Relaxed structures: F-43m InSb(110) on Pnma LaInO3(100)

3 cells of InSb(110) on 2 of LaInO3(100), with [1-1-2] along [010]; the film is strained by +2.9% and +1.2% in the plane and −1.3% along its normal. The learned potential PET-MAD placed the film on the substrate, for up to three pairs of terminations. DFT then relaxed up to 6 Å on each side of the interface, with the rest of the substrate held and the rest of the film rigid, and the same atoms of each slab alone.

The strained slab of F-43m InSb(110) alone (30 In and 30 Sb atoms), relaxed in r2SCAN+rVV10:
60
Lattice="0 8.2268 0 -11.4469 0 0 0 0 34.56" pbc="T T F"
Sb -7.504 1.259 6.819
Sb -11.32 4 6.82
Sb -3.689 6.743 6.819
In -10.198 1.534 7.624
In -2.568 4.276 7.625
In -6.383 7.018 7.624
Sb -3.817 2.439 9.337
In -6.67 2.477 9.262
In -10.486 5.22 9.262
Sb -7.633 5.181 9.336
Sb -0.002 7.923 9.336
In -2.855 7.962 9.262
In -10.467 1.142 11.589
Sb -7.613 1.111 11.589
Sb -11.428 3.853 11.589
In -2.836 3.884 11.589
In -6.652 6.626 11.589
Sb -3.797 6.595 11.589
In -6.652 2.513 13.866
Sb -3.797 2.482 13.866
Sb -7.613 5.224 13.866
In -10.467 5.255 13.866
Sb -11.428 7.966 13.866
In -2.836 7.997 13.866
In -10.467 1.142 16.143
Sb -7.613 1.111 16.143
Sb -11.428 3.853 16.143
In -2.836 3.884 16.143
In -6.652 6.626 16.143
Sb -3.797 6.595 16.143
In -6.652 2.513 18.419
Sb -3.797 2.482 18.42
Sb -7.613 5.224 18.42
In -10.467 5.255 18.419
Sb -11.428 7.966 18.42
In -2.836 7.997 18.419
In -10.467 1.142 20.696
Sb -7.613 1.111 20.697
Sb -11.428 3.853 20.697
In -2.836 3.884 20.696
In -6.652 6.626 20.696
Sb -3.797 6.595 20.697
In -6.652 2.513 22.973
Sb -3.797 2.482 22.974
Sb -7.613 5.224 22.974
In -10.467 5.255 22.973
Sb -11.428 7.966 22.974
In -2.836 7.997 22.973
Sb -7.633 1.067 25.228
Sb -0.002 3.809 25.228
Sb -3.818 6.551 25.228
In -10.486 1.105 25.299
In -2.855 3.848 25.299
In -6.671 6.59 25.299
In -2.568 0.162 26.94
In -6.383 2.904 26.94
In -10.199 5.647 26.94
Sb -3.692 2.626 27.741
Sb -7.507 5.368 27.741
Sb -11.323 8.111 27.741
